Relaxed surfaces of Ba3IrO6 (P21/c)

Miller indices refer to the conventional cell with roughly a = 10.6 Å, b = 6.2 Å, c = 10.3 Å, beta = 108.0°. A slab's termination, or an adsorbate's site, needn't be the most stable one. Unless it was free, the lattice is the bulk crystal's, which may come from another functional.

A (11-1) slab (36 Ba, 12 Ir and 72 O atoms), relaxed in r2SCAN with the first 44 atoms held:
120
Lattice="12.0195 0 0 5.9583 10.6971 0 0 0 30.7221" pbc="T T F"
Ba 14.768 5.767 12.35
Ba 11.862 10.153 12.778
Ba 8.388 5.973 12.922
Ba 17.502 10.359 13.35
O 14.673 9.964 13.705
O 7.415 8.405 13.844
Ba 2.691 2.043 13.951
Ba 11.744 6.675 13.983
O 5.725 2.082 14.142
Ba 8.578 2.111 14.141
O 12.92 4.27 14.121
O 9.684 9.924 14.141
O 4.196 4.374 14.185
O 10.167 4.396 14.244
O 11.369 1.998 14.318
O 6.956 4.532 14.438
Ba 5.388 6.868 14.518
O 14.699 7.248 14.462
O 9.511 7.319 15.206
O 12.574 8.879 15.158
Ir 5.522 3.619 15.361
Ir 11.532 3.619 15.361
Ir 8.501 8.968 15.361
Ir 14.511 8.968 15.361
O 7.491 10.616 15.516
O 16.447 9.057 15.564
Ba 5.655 0.37 16.204
O 4.088 2.707 16.284
O 14.322 10.688 16.26
O 11.694 5.24 16.404
O 12.896 2.843 16.478
O 6.848 2.864 16.537
O 10.143 2.968 16.601
Ba 14.485 5.127 16.582
O 5.319 5.156 16.58
O 7.318 8.011 16.582
Ba 11.319 0.563 16.739
Ba 8.353 5.195 16.771
O 9.587 9.53 16.878
O 14.349 7.972 17.018
Ba 11.519 7.577 17.372
Ba 2.655 1.265 17.8
Ba 5.14 7.783 17.944
Ba 8.295 1.471 18.372
Ba 11.857 4.379 8.254
Ba 8.819 8.425 8.565
O 6.156 8.212 8.745
O 10.61 6.546 8.76
Ba 3.5 4.891 8.908
O 4.169 2.392 9.115
Ba 5.85 0.379 9.227
O 8.991 0.433 9.167
O 13.431 2.637 9.159
O 12.768 8.343 9.178
O 2.55 0.129 9.335
O 7.36 2.603 9.297
Ba 11.785 0.336 9.443
O 10.195 2.922 9.413
Ba 8.407 4.959 9.392
O 5.917 5.471 9.426
O 12.947 5.648 10.034
O 15.913 7.032 10.171
Ir 2.768 1.829 10.274
Ir 5.812 7.197 10.325
Ir 11.76 7.21 10.282
Ir 8.771 1.886 10.351
O 10.586 8.768 10.539
O 7.78 7.204 10.579
Ba 14.83 9.205 10.915
O 5.599 8.929 11.238
O 7.373 0.931 11.331
O 2.995 3.495 11.255
O 4.129 1.04 11.438
O 10.149 1.13 11.507
O 10.681 6.109 11.505
O 1.359 1.244 11.559
O 8.565 3.445 11.587
Ba 5.74 3.358 11.679
Ba 11.506 3.453 11.846
O 12.815 7.766 11.824
Ba 8.471 9.512 11.792
O 5.657 6.191 12.001
O 5.387 1.047 18.721
Ba 11.557 3.786 18.876
Ba 8.531 8.424 18.931
O 16.206 10.17 18.898
Ba 5.304 3.881 19.043
O 2.479 3.794 19.135
O 12.382 1.129 19.218
O 9.684 5.995 19.163
O 12.914 6.108 19.215
O 6.915 6.199 19.284
O 3.671 6.307 19.391
O 8.048 3.743 19.467
O 11.403 9.007 19.484
Ba 14.192 8.731 19.807
O 3.264 0.034 20.143
O 6.416 9.168 20.183
Ir 5.231 0.042 20.397
Ir 11.303 0.028 20.44
Ir 8.275 5.409 20.448
Ir 14.292 5.353 20.371
O 7.15 0.206 20.551
O 10.116 1.591 20.688
O 5.127 1.768 21.296
Ba 2.636 2.28 21.33
O 12.868 4.317 21.309
Ba 11.278 6.902 21.279
O 3.683 4.636 21.425
O 8.494 7.109 21.387
Ba 5.194 6.859 21.495
O 16.254 9.592 21.544
O 9.632 4.602 21.563
O 6.874 4.846 21.607
O 14.072 6.805 21.555
Ba 7.544 2.347 21.814
O 0.433 0.692 21.962
O 10.846 9.724 21.977
Ba 8.183 9.511 22.157
Ba 11.206 2.859 22.468

A (100) slab (48 Ba, 16 Ir and 96 O atoms), relaxed in r2SCAN with the first 80 atoms held:
160
Lattice="10.2674 0 0 0 12.4979 0 0 0 35.9273" pbc="T T F"
O 3.416 3.161 13.813
O 0.907 4.348 13.751
O 6.041 5.026 13.751
O 8.55 6.212 13.813
O 3.416 9.41 13.813
O 0.907 10.596 13.751
O 6.041 11.275 13.751
O 8.55 12.461 13.813
Ba 3.589 0.118 13.917
O 6.281 1.53 13.889
O 1.148 1.595 13.889
Ba 8.723 3.006 13.917
Ba 3.589 6.367 13.917
O 1.148 7.843 13.889
O 6.281 7.779 13.889
Ba 8.723 9.255 13.917
Ir 6.975 0 14.922
Ir 1.841 3.124 14.922
Ir 6.975 6.249 14.922
Ir 1.841 9.373 14.922
Ba 5.227 3.243 15.927
Ba 0.094 6.131 15.927
Ba 5.227 9.492 15.927
Ba 0.094 12.38 15.927
O 5.4 0.037 16.031
O 0.267 3.088 16.031
O 2.535 4.654 15.955
O 7.669 4.719 15.955
O 5.4 6.286 16.031
O 0.267 9.337 16.031
O 2.535 10.903 15.955
O 7.669 10.968 15.955
O 7.909 1.223 16.094
O 2.775 1.901 16.094
O 7.909 7.472 16.094
O 2.775 8.15 16.094
Ba 3.512 0.356 17.964
Ba 8.646 2.769 17.964
Ba 3.512 6.605 17.964
Ba 8.646 9.018 17.964
Ba 1.888 3.457 18.264
Ba 7.021 5.916 18.264
Ba 1.888 9.706 18.264
Ba 7.021 12.165 18.264
O 0.692 1.127 18.455
O 5.825 1.998 18.455
O 0.692 7.376 18.455
O 5.825 8.246 18.455
O 4.747 4.443 18.641
O 9.88 4.93 18.641
O 4.747 10.692 18.641
O 9.88 11.179 18.641
O 8.693 0.818 19.939
O 3.56 2.307 19.939
O 8.693 7.066 19.939
O 3.56 8.556 19.939
Ir 0.195 0 19.954
Ir 5.329 3.124 19.954
O 7.098 3.942 19.969
O 1.965 5.431 19.969
Ir 0.195 6.249 19.954
Ir 5.329 9.373 19.954
O 7.098 10.191 19.969
O 1.965 11.68 19.969
O 0.777 1.319 21.267
O 5.911 1.806 21.267
O 0.777 7.568 21.267
O 5.911 8.054 21.267
O 4.833 4.251 21.453
O 9.966 5.122 21.453
O 4.833 10.5 21.453
O 9.966 11.371 21.453
Ba 3.637 0.333 21.644
Ba 8.77 2.792 21.644
Ba 3.637 6.582 21.644
Ba 8.77 9.041 21.644
Ba 2.012 3.48 21.944
Ba 7.146 5.893 21.944
Ba 2.012 9.729 21.944
Ba 7.146 12.142 21.944
Ba 6.495 6.745 8.146
Ba 1.367 8.875 8.146
O 4.225 0.277 8.225
O 9.364 2.848 8.227
Ba 0.264 5.242 8.301
Ba 5.404 10.387 8.298
O 3.962 7.414 8.414
O 9.101 8.2 8.418
Ba 9.676 0.317 8.484
Ba 4.545 2.806 8.483
O 2.812 4.837 8.612
O 7.952 10.779 8.604
O 7.969 4.989 9.125
O 2.842 10.629 9.129
O 1.739 0.753 9.413
O 6.878 2.362 9.406
O 5.18 5.338 9.838
Ir 3.433 6.202 9.849
O 1.63 7.04 9.816
O 6.765 8.581 9.814
Ir 8.569 9.417 9.847
O 0.049 10.28 9.837
Ir 8.475 3.274 9.876
Ir 3.342 12.346 9.877
O 10.113 4.188 10.467
O 4.986 11.439 10.463
O 4.042 1.53 10.686
O 9.178 1.595 10.688
O 3.993 7.459 11.225
O 9.124 8.163 11.228
O 2.904 5.059 11.342
O 8.039 10.566 11.336
Ba 6.801 0.445 11.415
Ba 1.664 2.682 11.412
Ba 7.155 6.315 11.517
Ba 2.022 9.305 11.517
O 7.705 3.725 11.586
O 2.578 11.89 11.589
Ba 5.122 3.516 11.938
Ba 10.259 12.106 11.937
Ba 0.403 6.155 12.01
Ba 5.537 9.469 12.007
O 2.864 4.936 23.84
O 7.847 10.568 23.83
O 2.817 11.268 23.836
Ba 0.304 0.074 23.858
O 5.201 0.244 23.897
O 8.154 1.464 23.91
Ba 5.35 3.041 23.859
O 0.074 3.121 23.874
O 7.764 4.207 23.871
O 5.317 6.304 23.882
O 2.923 7.745 23.899
O 8.212 7.774 23.879
O 0.177 9.487 23.885
O 2.793 1.518 23.978
Ba 0.352 6.415 23.973
Ba 5.445 9.198 23.968
Ir 3.632 0.056 25.048
Ir 8.773 3.006 25.025
Ir 3.725 6.28 25.046
Ir 8.853 9.323 25.033
Ba 6.987 12.297 25.724
Ba 1.829 3.376 25.755
Ba 7.159 6.386 25.811
Ba 2.063 9.297 25.81
O 4.499 11.143 25.923
O 9.389 4.496 25.974
O 2.139 6.22 26.044
O 7.269 9.136 26.017
O 7.195 2.735 26.142
O 4.54 4.788 26.058
O 4.523 7.611 26.082
O 9.82 8.1 26.068
O 9.443 10.897 26.061
O 4.331 1.44 26.246
O 9.766 1.746 26.162
O 2.05 12.365 26.164
Ba 5.363 3.128 27.557
Ba 0.189 12.449 27.562

A (111) slab (36 Ba, 12 Ir and 72 O atoms, net moment 2 μB), relaxed in r2SCAN with the first 43 atoms held:
120
Lattice="12.0195 0 0 0.4365 12.2872 0 0 0 28.8131" pbc="T T F"
O 1.253 11.389 12.169
O 10.74 0.841 12.272
Ba 12.18 9.049 12.54
O 5.552 0.274 12.759
Ba 2.902 6.033 12.771
O 5.756 6.051 12.794
O 12.13 6.243 12.761
Ba 8.789 5.917 12.936
Ba 2.843 0.539 13.037
Ba 5.825 8.722 13.005
Ba 11.898 3.344 13.106
O 2.912 3.21 13.249
O 8.557 3.018 13.282
Ba 5.765 3.228 13.272
O 3.116 8.987 13.283
Ba 8.507 0.213 13.503
O 9.947 8.42 13.77
O 7.851 10.159 13.873
Ba 12.299 12.037 14.688
O 1.276 1.819 14.993
O 10.107 4.488 15.025
O 0.991 9.358 15.017
O 1.383 4.495 15.147
O 7.754 7.694 15.128
O 3.09 11.171 15.067
O 10.083 1.739 15.216
Ir 2.709 3.099 15.207
Ir 8.719 3.099 15.207
O 7.355 4.459 15.199
Ba 11.956 6.798 15.229
Ir 2.928 9.243 15.207
Ir 8.937 9.243 15.207
Ba 5.919 11.688 15.186
O 4.036 1.703 15.267
O 2.766 7.315 15.347
O 10.12 10.791 15.286
O 7.331 1.71 15.389
O 4.143 4.38 15.421
O 4.864 9.128 15.397
Ba 5.576 6.449 15.726
O 10.024 8.327 16.541
O 7.928 10.066 16.644
Ba 8.932 5.986 16.912
Ba 3.634 12.031 8.142
O 2.493 3.612 8.318
O 3.912 9.736 8.291
O 8.558 3.601 8.473
Ba 6.157 3.569 8.636
O 9.066 9.482 8.627
Ba 8.99 11.934 8.582
Ba 6.213 8.948 8.804
Ba 12.027 3.279 8.892
Ba 2.845 6.049 8.91
O 11.827 6.079 8.882
O 6.106 6.191 8.895
Ba 11.564 9.092 8.882
O 6.339 12.13 8.862
Ba 8.962 6.016 9.111
O 1.234 11.423 9.437
O 10.684 0.948 9.489
Ba 3.156 2.727 10.51
O 3.805 0.068 10.6
O 1.294 7.568 10.623
O 5.868 1.954 10.657
O 4.503 4.85 10.678
Ba 3.096 9.779 10.726
Ir 5.75 0.03 10.804
Ir 11.771 0.036 10.812
Ba 8.87 2.506 10.774
O 1.326 4.814 10.828
Ir 5.923 6.128 10.845
Ir 11.952 6.143 10.812
O 4.599 7.528 10.769
O 10.57 7.498 10.836
O 11.008 10.754 10.78
O 0.89 1.595 10.901
O 7.255 4.741 10.932
O 10.607 4.729 10.977
O 7.359 7.429 11.02
O 6.082 10.389 10.996
O 8.131 12.226 10.952
Ba 8.809 9.547 11.374
Ba 11.698 2.938 17.077
O 2.499 3.004 17.161
O 8.893 3.234 17.164
O 2.72 9.39 17.186
O 11.798 0.116 17.307
Ba 5.479 2.832 17.358
Ba 2.612 5.694 17.394
Ba 12.001 9.69 17.352
Ba 8.508 0.203 17.535
O 5.428 0.034 17.576
O 11.87 5.727 17.574
Ba 2.597 0.106 17.728
O 6.623 5.163 17.909
Ba 5.733 9.44 17.955
O 4.445 7.247 18.785
O 7.085 7.498 18.9
O 4.365 4.656 19.09
O 10.612 11.105 19.135
Ir 11.561 0.127 19.16
O 10.252 1.478 19.229
Ir 5.772 6.041 19.275
Ir 5.568 0.123 19.437
O 0.9 1.405 19.404
O 6.91 1.496 19.394
Ir 11.723 6.04 19.403
O 11.814 7.968 19.41
Ba 9.127 8.84 19.429
O 4.222 1.467 19.548
O 9.822 6.136 19.494
O 1.24 11.02 19.454
O 7.331 11.073 19.573
Ba 8.824 3.502 19.746
O 4.641 11.09 19.668
O 11.632 4.215 19.835
O 1.565 6.065 19.838
Ba 2.422 8.769 19.793
Ba 2.467 3.331 20.107
O 6.309 5.645 20.881

A (001) slab (24 Ba, 8 Ir and 48 O atoms, net moment 2 μB), relaxed in r2SCAN with the first 45 atoms held:
80
Lattice="6.2489 0 0 0 10.5885 0 0 0 34.9794" pbc="T T F"
O 3.088 3.14 12.245
Ba 2.792 9.022 12.176
O 4.348 0.773 12.345
Ba 6.131 3.095 12.442
O 0.818 7.426 12.779
Ba 2.769 5.564 13.439
Ba 5.893 9.813 13.626
O 3.942 7.951 14.286
Ba 3.006 1.694 14.623
O 1.223 4.015 14.72
O 6.212 1.649 14.82
Ba 5.916 6.355 14.889
O 4.719 3.958 14.992
O 1.806 9.554 15.01
Ir 0 3.192 15.972
O 1.998 6.908 15.966
Ir 3.124 8.487 15.972
O 4.251 10.065 15.978
O 4.443 7.419 16.934
O 1.53 2.426 16.953
Ba 0.333 0.03 17.055
O 0.037 4.736 17.124
O 5.026 2.369 17.224
Ba 3.243 4.691 17.321
O 2.307 9.023 17.658
Ba 0.356 7.16 18.318
Ba 3.48 0.821 18.506
O 5.431 9.547 19.165
Ba 0.118 3.29 19.503
O 1.901 5.612 19.599
O 3.161 3.245 19.699
Ba 3.457 7.951 19.768
O 1.319 0.562 19.89
O 4.654 5.555 19.871
O 1.127 8.504 20.846
O 5.122 1.073 20.857
Ir 3.124 4.789 20.851
Ir 0 10.083 20.851
O 1.595 4.023 21.832
O 4.93 9.016 21.813
Ba 2.792 1.626 21.934
O 3.088 6.332 22.003
O 4.348 3.966 22.103
Ba 6.131 6.287 22.2
O 0.818 0.03 22.538
O 2.574 5.782 8.009
Ba 0.631 4.612 8.48
Ba 3.375 7.959 8.676
O 5.417 6.482 9.382
O 3.159 0.03 9.939
O 1.81 2.456 9.892
Ba 6.183 0.168 10.066
O 4.664 2.323 10.15
Ba 3.597 4.667 10.094
O 1.338 8.057 10.178
Ir 3.079 1.591 11.039
O 1.156 5.384 10.987
Ir 0.015 6.959 11.08
O 5.139 8.532 11.134
O 4.961 5.865 12.039
O 1.536 0.801 12.065
Ba 2.806 8.655 23.213
Ba 5.922 2.473 23.32
O 3.974 0.43 24.046
Ba 2.957 4.967 24.429
O 6.011 4.821 24.545
O 1.13 7.217 24.603
O 4.603 7.283 24.715
Ba 6.11 9.609 25.061
O 3.983 2.748 25.156
O 1.457 1.704 25.418
Ir 3.146 1.003 25.588
Ir 6.004 6.368 25.764
O 2.377 9.786 25.774
O 1.161 5.447 26.71
O 4.569 5.542 26.76
Ba 5.791 3.353 26.866
O 6.126 7.845 26.939
O 4.198 0.862 27.007
Ba 2.771 7.553 26.952

A (11-3) slab (48 Ba, 16 Ir and 96 O atoms), relaxed in r2SCAN with the first 64 atoms held:
160
Lattice="12.2949 0 0 -0.0175 17.4965 0 0 0 27.6272" pbc="T T F"
O 3.516 6.758 12.094
Ba 10.015 8.685 12.072
Ba 0.71 6.538 12.15
Ba 6.421 7.107 12.213
Ba 2.968 9.23 12.212
Ba 0.001 11.41 12.156
O 9.624 11.622 12.175
O 3.843 11.657 12.175
O 1.662 13.443 12.224
Ir 3.603 4.838 12.313
Ir 9.75 4.838 12.313
Ba 6.803 11.148 12.3
Ir 3.594 13.586 12.313
Ir 9.741 13.586 12.313
Ba 0.385 16.024 12.326
Ba 4.238 0.445 12.414
Ba 0.784 2.569 12.413
O 5.526 13.729 12.402
O 3.69 2.918 12.531
Ba 6.495 3.138 12.475
O 3.345 15.515 12.451
O 9.859 15.55 12.451
Ba 7.187 15.762 12.47
Ba 9.486 0.991 12.554
O 8.963 6.306 13.306
O 6.834 0.686 13.37
O 11.34 4.794 13.442
O 8.873 3.539 13.472
O 5.04 5.061 13.645
O 2.292 4.873 13.724
O 11.072 13.415 13.706
O 8.393 13.569 13.689
O 1.988 0.574 13.938
O 11.605 0.728 13.921
O 8.09 9.27 13.903
O 5.341 9.081 13.983
O 11.337 9.349 14.185
O 1.508 10.603 14.155
O 1.418 7.836 14.321
O 3.548 13.456 14.257
O 6.692 11.224 15.096
Ba 0.896 13.152 15.073
O 4.855 0.414 15.225
Ba 3.886 11.005 15.152
Ba 9.597 11.574 15.214
Ba 6.144 13.697 15.214
Ba 3.177 15.877 15.157
O 0.505 16.089 15.176
O 7.019 16.123 15.176
Ir 0.64 0.556 15.314
Ir 6.788 0.556 15.314
Ba 3.579 2.995 15.328
Ir 0.631 9.305 15.314
Ir 6.779 9.305 15.314
Ba 9.979 15.615 15.301
O 8.72 0.699 15.403
Ba 7.414 4.912 15.415
Ba 3.96 7.036 15.415
O 0.758 2.52 15.452
O 6.539 2.486 15.452
Ba 10.381 2.732 15.472
O 6.866 7.385 15.533
Ba 9.671 7.604 15.477
Ba 0.367 5.457 15.555
O 7.966 9.439 8.035
O 1.9 0.557 8.14
O 5.164 9.146 8.071
O 11.419 0.185 8.203
O 5.021 0.427 8.317
O 7.407 1.712 8.37
O 9.518 4.709 8.367
O 7.322 16.28 8.557
Ba 9.38 7.344 8.758
O 0.081 7.431 8.791
Ba 9.853 2.012 8.996
Ba 7.156 4.352 9.009
Ir 6.574 0.335 9.35
Ba 11.823 4.778 9.267
O 6.732 7.239 9.301
Ir 6.588 9.212 9.282
Ba 3.349 16.281 9.276
Ir 0.537 0.469 9.405
O 0.421 2.389 9.42
Ba 4.08 6.965 9.372
Ba 3.828 10.954 9.366
Ba 3.356 2.491 9.502
Ir 0.445 9.08 9.541
O 10.865 9.517 9.531
O 6.461 11.225 9.514
Ba 9.15 11.381 9.459
O 2.338 8.733 9.599
O 0.915 10.964 9.586
Ba 1.024 13.546 9.648
O 0.69 15.982 9.613
Ba 6.186 14.06 9.663
Ba 9.913 15.937 9.651
O 3.621 13.655 10.253
O 8.21 0.297 10.523
O 5.746 1.737 10.469
O 5.61 16.508 10.538
O 5.2 9.061 10.725
O 7.973 9.235 10.7
O 2.042 0.615 10.789
O 4.906 4.805 10.843
O 11.466 0.39 10.857
O 11.084 13.594 10.875
O 8.401 13.764 10.866
O 2.176 4.639 10.97
O 10.595 6.187 11.132
O 8.133 4.843 11.249
O 10.507 3.397 11.285
O 0.387 8.987 11.412
O 9.994 5.155 16.216
O 12.169 10.746 16.342
O 2.248 9.299 16.378
O 12.081 7.955 16.496
O 8.206 9.503 16.657
O 1.981 0.378 16.761
O 11.593 0.548 16.752
O 5.475 9.337 16.784
O 8.34 13.528 16.838
O 11.211 13.752 16.77
O 2.409 4.907 16.927
O 5.181 5.081 16.902
O 2.172 13.846 17.104
O 4.755 15.131 17.089
O 4.635 12.406 17.158
O 6.76 0.487 17.374
Ba 4.196 0.083 17.965
Ba 9.357 0.596 17.979
O 9.467 3.178 18.041
O 8.044 5.409 18.028
Ba 0.452 15.702 17.977
O 9.674 15.657 18.014
O 3.92 2.917 18.113
O 11.811 4.626 18.096
Ir 9.936 5.062 18.086
Ba 7.026 11.651 18.125
Ba 1.231 2.761 18.169
O 9.961 11.753 18.207
Ir 9.845 13.674 18.222
Ba 6.554 3.188 18.261
Ir 3.793 4.93 18.345
O 3.65 6.903 18.326
Ba 6.302 7.178 18.256
Ir 3.808 13.807 18.277
Ba 10.853 9.364 18.36
Ba 7.016 15.358 18.351
Ba 3.225 9.791 18.619
Ba 0.529 12.131 18.631
O 10.3 6.711 18.836
Ba 1.002 6.798 18.87
O 3.042 15.359 19.07
O 0.863 9.434 19.26
O 2.975 12.43 19.257
O 5.361 13.715 19.31
O 11.257 13.958 19.424
O 8.482 13.586 19.488
O 2.416 4.703 19.592
O 5.217 4.996 19.556

A (10-1) slab (48 Ba, 16 Ir and 96 O atoms), relaxed in r2SCAN with the first 78 atoms held:
160
Lattice="12.2445 0 0 0 12.4979 0 0 0 32.6773" pbc="T T F"
O 2.178 3.942 12.303
O 2.178 10.191 12.303
Ba 12.093 2.792 12.724
Ba 12.093 9.041 12.724
O 9.335 3.161 12.784
O 9.335 9.41 12.784
Ba 9.15 0.118 12.867
Ba 9.15 6.367 12.867
Ba 6.566 3.243 13.068
Ba 6.566 9.492 13.068
O 6.381 0.037 13.151
Ba 3.623 5.916 13.211
O 6.381 6.286 13.151
Ba 3.623 12.165 13.211
O 1.294 0.818 13.631
O 1.294 7.066 13.631
O 11.569 5.122 13.815
O 11.569 11.371 13.815
Ba 2.944 2.769 14.718
Ba 2.944 9.018 14.718
O 11.107 1.319 14.807
O 11.107 7.568 14.807
O 7.891 5.026 14.977
O 7.891 11.275 14.977
Ir 0.274 0 15.077
Ir 6.396 0 15.077
O 7.64 1.53 15.095
O 5.152 4.719 15.059
Ir 0.274 6.249 15.077
Ir 6.396 6.249 15.077
O 7.64 7.779 15.095
O 5.152 10.968 15.059
O 4.901 1.223 15.177
O 4.901 7.472 15.177
O 1.685 4.93 15.347
O 1.685 11.179 15.347
Ba 9.847 3.48 15.436
Ba 9.847 9.729 15.436
O 1.222 1.127 16.339
O 1.222 7.376 16.339
O 11.498 5.431 16.523
O 11.498 11.68 16.523
Ba 9.169 0.333 16.943
Ba 9.169 6.582 16.943
O 6.41 6.212 17.003
O 6.41 12.461 17.003
Ba 6.226 3.006 17.086
Ba 6.226 9.255 17.086
Ba 3.641 6.131 17.287
Ba 3.641 12.38 17.287
O 3.457 3.088 17.37
Ba 0.698 3.457 17.43
O 3.457 9.337 17.37
Ba 0.698 9.706 17.43
O 10.614 2.307 17.851
O 10.614 8.556 17.851
O 8.645 4.251 18.035
O 8.645 10.5 18.035
Ba 0.02 0.356 18.937
Ba 0.02 6.605 18.937
O 8.183 1.806 19.027
O 8.183 8.054 19.027
O 4.966 4.348 19.196
O 4.966 10.596 19.196
O 4.716 1.595 19.314
Ir 3.471 3.124 19.296
Ir 9.594 3.124 19.296
O 2.227 4.654 19.278
O 4.716 7.843 19.314
Ir 3.471 9.373 19.296
Ir 9.594 9.373 19.296
O 2.227 10.903 19.278
O 1.976 1.901 19.397
O 1.976 8.15 19.397
O 11.005 4.443 19.566
O 11.005 10.692 19.566
Ba 6.923 5.893 19.656
Ba 6.923 12.142 19.656
O 5.458 5.807 8.084
O 6.915 6.095 8.234
O 5.451 11.923 8.279
Ba 3.082 0.117 8.381
Ba 2.743 6.477 8.443
O 0.066 6.631 8.526
O 12.125 0.333 8.566
Ba 6.368 9.769 8.808
Ba 12.242 2.803 8.914
O 9.325 3.022 8.905
Ba 6.495 3.594 8.859
Ba 12.187 9.068 8.917
O 9.332 9.298 8.906
Ba 9.56 6.283 9.007
Ba 9.758 12.481 9.014
O 4.235 2.273 9.426
O 4.184 8.48 9.43
O 2.259 4.321 9.64
O 2.244 10.542 9.633
Ba 5.866 0.378 10.59
O 1.827 1.81 10.563
Ba 5.832 6.648 10.576
O 1.801 8.047 10.587
O 10.818 4.356 10.721
Ir 9.311 3.141 10.829
O 8.095 4.652 10.813
Ir 9.291 9.401 10.83
O 10.804 10.625 10.754
O 8.058 10.9 10.778
O 10.585 1.604 10.913
O 7.829 1.912 10.875
Ir 3.229 3.124 10.851
O 10.576 7.859 10.895
O 7.838 8.148 10.901
Ir 3.209 9.367 10.861
O 4.662 4.411 11.101
O 4.635 10.651 11.115
Ba 0.594 12.15 11.13
Ba 0.531 5.904 11.179
O 4.132 2.015 12.155
O 4.122 8.265 12.166
O 10.537 1.965 20.546
O 10.554 8.229 20.522
O 8.588 3.944 20.737
O 8.573 10.192 20.725
O 3.45 3.197 21.229
O 3.481 9.465 21.24
Ba 6.19 2.949 21.284
Ba 6.301 9.125 21.331
Ba 3.342 12.439 21.345
O 0.511 6.147 21.438
Ba 3.321 6.167 21.383
O 0.549 12.321 21.427
Ba 0.572 3.186 21.509
Ba 0.618 9.388 21.516
Ba 9.962 12.141 21.63
Ba 9.836 6.035 21.759
O 7.716 0.944 21.995
O 5.178 1.213 22.924
O 5.169 7.466 22.949
O 7.864 7.519 22.891
O 5.204 4.807 22.998
O 5.426 11.123 22.976
Ir 6.538 6.137 23.096
Ir 6.657 0.02 23.291
O 1.803 1.3 23.348
O 7.865 4.841 23.33
Ir 0.494 6.152 23.286
Ir 0.529 12.404 23.274
O 11.436 4.747 23.376
O 1.862 4.843 23.414
O 1.803 7.53 23.384
O 11.503 10.959 23.417
O 1.924 11.123 23.425
O 11.383 1.149 23.499
Ba 9.28 2.733 23.466
O 7.993 11.202 23.512
O 11.382 7.436 23.561
Ba 9.538 9.224 23.835
Ba 3.61 3.04 23.94
Ba 3.621 9.303 23.874
O 7.339 1.151 24.571

A (111) slab (36 Ba, 12 Ir and 72 O atoms, net moment 1 μB), relaxed in r2SCAN with the first 42 atoms held:
120
Lattice="12.0195 0 0 0.4365 12.2872 0 0 0 28.6485" pbc="T T F"
O 10.74 0.841 12.004
Ba 12.18 9.049 12.272
O 5.552 0.274 12.492
Ba 2.902 6.033 12.503
O 5.756 6.051 12.526
O 12.13 6.243 12.493
Ba 8.789 5.917 12.668
Ba 5.825 8.722 12.738
Ba 2.843 0.539 12.77
Ba 11.898 3.344 12.839
O 8.557 3.018 13.014
O 2.912 3.21 12.981
Ba 5.765 3.228 13.004
O 3.116 8.987 13.015
Ba 8.507 0.213 13.235
O 9.947 8.42 13.503
O 7.851 10.159 13.606
Ba 12.299 12.037 14.42
O 1.276 1.819 14.725
O 0.991 9.358 14.75
O 10.107 4.488 14.757
O 3.09 11.171 14.8
O 10.083 1.739 14.948
Ir 2.709 3.099 14.94
Ir 8.719 3.099 14.94
O 1.383 4.495 14.88
O 7.355 4.459 14.931
O 7.754 7.694 14.861
Ir 2.928 9.243 14.94
Ir 8.937 9.243 14.94
Ba 5.919 11.688 14.918
O 4.036 1.703 14.999
Ba 11.956 6.798 14.961
O 10.12 10.791 15.018
O 7.331 1.71 15.122
O 2.766 7.315 15.08
O 4.864 9.128 15.13
O 4.143 4.38 15.154
Ba 5.576 6.449 15.459
O 10.024 8.327 16.274
O 7.928 10.066 16.377
Ba 8.932 5.986 16.644
Ba 3.566 11.719 7.911
O 3.722 9.369 8.084
O 8.857 3.66 8.23
Ba 6.393 3.701 8.398
O 9.032 9.382 8.372
Ba 8.988 11.839 8.353
O 11.769 6.203 8.504
O 6.112 6.272 8.543
Ba 11.451 3.445 8.635
Ba 6.274 8.945 8.613
Ba 11.62 9.064 8.609
O 6.279 12.049 8.576
Ba 3.054 6.715 8.712
Ba 8.999 6.248 8.897
O 1.221 11.487 9.105
O 10.587 0.974 9.212
O 4.447 4.896 10.243
O 3.751 0.172 10.289
O 5.831 1.977 10.325
O 1.373 4.882 10.319
O 1.34 7.697 10.324
Ba 3.071 2.849 10.357
Ir 5.701 0.051 10.524
Ir 11.74 0.083 10.502
O 0.822 1.682 10.515
Ir 11.987 6.188 10.499
O 4.614 7.585 10.522
O 10.995 10.795 10.464
Ba 8.789 2.47 10.601
O 7.251 4.758 10.601
Ir 5.925 6.151 10.559
O 10.61 7.545 10.584
Ba 3.106 9.866 10.645
O 10.605 4.738 10.682
O 5.962 10.427 10.736
O 8.076 12.219 10.671
O 7.387 7.475 10.773
Ba 8.843 9.535 11.187
O 1.256 11.465 11.832
Ba 11.7 2.916 16.86
O 2.515 2.992 16.872
O 8.878 3.234 16.883
O 2.726 9.431 16.881
O 11.828 0.07 17.034
Ba 5.578 2.945 17.14
Ba 2.654 5.667 17.11
Ba 12.059 9.63 17.153
O 5.479 0.076 17.288
Ba 8.552 0.176 17.289
O 11.868 5.719 17.293
Ba 2.638 0.086 17.461
O 6.532 5.389 17.592
Ba 5.815 9.379 17.713
O 4.603 7.143 17.849
Ir 11.618 0.083 18.894
O 10.304 1.439 18.942
O 10.659 11.062 18.894
O 4.405 4.699 18.98
O 7.053 7.536 19.021
Ir 5.612 0.143 19.147
O 0.948 1.382 19.119
O 6.949 1.507 19.106
Ir 11.759 6.026 19.124
Ir 5.722 6.115 19.173
O 9.86 6.145 19.213
O 11.865 7.937 19.207
O 1.301 10.989 19.192
O 4.271 1.486 19.264
Ba 9.193 8.813 19.346
O 7.376 11.107 19.31
O 4.698 11.109 19.353
Ba 8.845 3.531 19.54
O 11.661 4.192 19.543
O 1.609 6.011 19.527
Ba 2.699 8.579 19.5
Ba 2.465 3.328 19.887
O 6.754 5.107 20.24
O 4.762 7.064 20.372
